Relaxed structures from a DFT study of C on Al's site next to interstitial O in Al2O3 (R-3c)

They can include metastable forms and reference structures, such as a clean host or a free molecule. Learned potentials proposed many of the starting structures, and made any amorphous part.

A periodic cell (Al75CO115, charge -3), relaxed in r2SCAN:
191
Lattice="4.7594 10.9914 -4.332 7.1392 -9.6175 -4.332 -11.8986 -1.3739 -4.332" pbc="T T T"
O -0.742 -1.485 -11.898
O -0.965 1.344 -11.905
O 1.608 0.021 -11.748
Al -0.004 -0.006 -11.029
Al 2.366 1.325 -10.691
Al 0.012 -2.746 -10.588
Al -2.377 1.368 -10.596
O -1.63 -5.306 -9.814
O 0.925 -4.132 -9.75
O -1.656 -2.835 -9.752
O -1.642 2.855 -9.752
O -3.83 4.109 -9.757
O -1.653 5.386 -9.753
O -3.848 -4.109 -9.743
O 3.104 -2.863 -9.745
O -4.029 -1.268 -9.747
O 0.691 -1.314 -9.674
O 5.503 -1.294 -9.732
O -1.486 -0.008 -9.735
O 3.316 -0.036 -9.668
O 5.56 1.239 -9.657
O -4.023 1.258 -9.749
O 3.114 2.867 -9.714
O 0.898 4.192 -9.655
O 0.705 1.191 -9.646
Al -4.809 -5.495 -8.905
Al 0.013 -5.533 -8.894
Al -2.382 -1.374 -8.902
Al 2.365 -1.376 -8.897
Al 7.147 -1.376 -8.897
Al -4.75 2.749 -8.919
Al 0.028 2.736 -8.933
Al 4.751 2.734 -8.905
Al -2.409 6.881 -8.92
O -2.312 -7.304 -8.819
Al 2.381 4.124 -8.461
Al -4.669 -8.342 -8.403
Al -2.382 -4.121 -8.436
Al 2.374 -4.116 -8.435
Al -4.755 -0.016 -8.436
Al -0.002 -0.003 -8.397
Al 4.745 -0.004 -8.394
Al 9.532 0.009 -8.425
Al -2.37 4.12 -8.436
Al -4.744 8.44 -8.432
O -5.491 -6.759 -7.602
O -3.319 -5.457 -7.561
O 1.498 -5.48 -7.58
O -5.504 -4.231 -7.585
O -0.728 -4.228 -7.589
O 4.015 -4.22 -7.589
O -3.109 -2.635 -7.582
O 1.648 -2.645 -7.569
O 6.408 -2.644 -7.582
O -5.658 -1.382 -7.584
O -0.934 -1.374 -7.561
O 3.839 -1.387 -7.558
O 8.598 -1.364 -7.584
O -3.115 -0.112 -7.58
O 6.41 -0.13 -7.566
O -5.463 1.485 -7.611
O -0.747 1.483 -7.563
O 4.034 1.485 -7.559
O 8.771 1.475 -7.584
O -3.302 2.748 -7.589
O 1.455 2.75 -7.572
O 6.221 2.752 -7.561
O -5.482 4.019 -7.604
O -0.743 4.007 -7.576
O 4.034 4.017 -7.576
O 8.776 4.01 -7.566
O -7.859 5.629 -7.6
O -3.106 5.595 -7.583
O 1.665 5.627 -7.574
O -5.675 6.887 -7.589
O -0.916 6.861 -7.589
O -3.092 8.112 -7.566
O 1.645 -0.131 -7.548
O -0.565 -6.735 -7.427
O -0.805 -9.678 -7.314
O -3.371 -8.384 -7.196
Al -7.12 -6.874 -6.756
Al -2.374 -6.923 -6.838
Al -7.096 1.384 -6.824
Al -4.768 5.517 -6.765
Al 0.006 5.493 -6.762
Al 2.394 -6.851 -6.717
Al -4.766 -2.754 -6.74
Al -0.004 -2.754 -6.739
Al 4.751 -2.748 -6.737
Al 9.539 -2.71 -6.749
Al -2.385 1.375 -6.741
Al 2.371 1.371 -6.735
Al 7.136 1.37 -6.743
Al 4.755 5.502 -6.748
Al -2.351 9.553 -6.665
Al -4.746 -5.505 -6.25
Al 4.741 -5.478 -6.265
Al -2.377 -1.377 -6.257
Al 7.136 -1.378 -6.255
Al -0.009 2.748 -6.271
Al 4.762 2.75 -6.263
Al -4.768 2.761 -6.262
Al -2.389 6.855 -6.272
Al 2.38 6.886 -6.265
Al 7.145 6.867 -6.257
Al 2.408 -9.63 -6.227
Al 0.007 -5.496 -6.218
Al -7.16 -1.366 -6.232
Al 2.371 -1.37 -6.248
O -8.749 1.184 -6.063
O 7.646 -5.492 -5.589
O -8.724 -1.609 -5.461
O -6.425 2.642 -5.469
O 0.717 4.263 -5.458
O 3.117 -8.135 -5.398
O 0.954 -6.871 -5.373
O 5.572 -6.849 -5.437
O -1.644 -5.584 -5.399
O 3.097 -5.594 -5.415
O -8.786 -4.07 -5.429
O -4.025 -3.999 -5.413
O 0.731 -4.005 -5.408
O 5.441 -3.98 -5.421
O -6.196 -2.755 -5.417
O -1.457 -2.747 -5.415
O 3.282 -2.744 -5.415
O -4.018 -1.488 -5.413
O 0.721 -1.484 -5.408
O 5.49 -1.483 -5.427
O -6.392 0.106 -5.403
O -1.662 0.107 -5.421
O 3.101 0.11 -5.427
O -3.848 1.373 -5.421
O 0.911 1.368 -5.433
O 5.698 1.367 -5.433
O -1.667 2.638 -5.429
O 3.108 2.64 -5.434
O -4.03 4.236 -5.433
O 5.5 4.238 -5.431
O -1.47 5.501 -5.429
O 3.3 5.513 -5.445
O 0.725 6.773 -5.425
O 5.489 6.763 -5.423
O 3.126 8.359 -5.415
O 0.938 9.605 -5.407
C -8.623 1.454 -4.823
Al 4.771 -8.23 -4.578
Al -2.374 -4.122 -4.575
Al 2.378 -4.114 -4.565
Al -4.743 -0.02 -4.579
Al -0.006 0.012 -4.554
Al 4.755 -0.011 -4.581
Al -2.392 4.123 -4.585
Al 2.377 4.131 -4.616
Al 4.799 8.274 -4.564
Al 2.38 -6.875 -4.078
Al -4.757 -2.757 -4.092
Al 0.011 -2.73 -4.083
Al 4.746 -2.748 -4.095
Al -2.392 1.376 -4.099
Al 2.373 1.399 -4.074
Al -0.024 5.495 -4.116
Al 4.76 5.519 -4.112
Al -7.067 1.204 -3.832
O 4.1 1.232 -3.359
O 1.525 2.925 -3.394
O -0.909 -4.105 -3.252
O 3.837 -4.136 -3.263
O -0.717 -1.258 -3.252
O 4.043 -1.281 -3.291
O -3.284 -0.011 -3.251
O -0.764 1.261 -3.291
O -3.135 2.862 -3.272
O -0.982 4.13 -3.306
O 3.84 4.159 -3.335
O 1.64 5.445 -3.297
O 1.65 -5.379 -3.247
O -3.097 -2.848 -3.249
O 1.657 -2.85 -3.247
O -5.463 -1.278 -3.226
O 1.461 0.022 -3.249
O -5.409 1.245 -3.204
Al -2.345 -1.364 -2.405
Al 2.418 -1.358 -2.375
Al -0.078 2.745 -2.407
Al 2.198 4.212 -1.998
Al 0.049 0.066 -1.875
O 0.922 -1.349 -1.078
O -1.654 -0.115 -1.085
O 0.585 1.58 -1.131
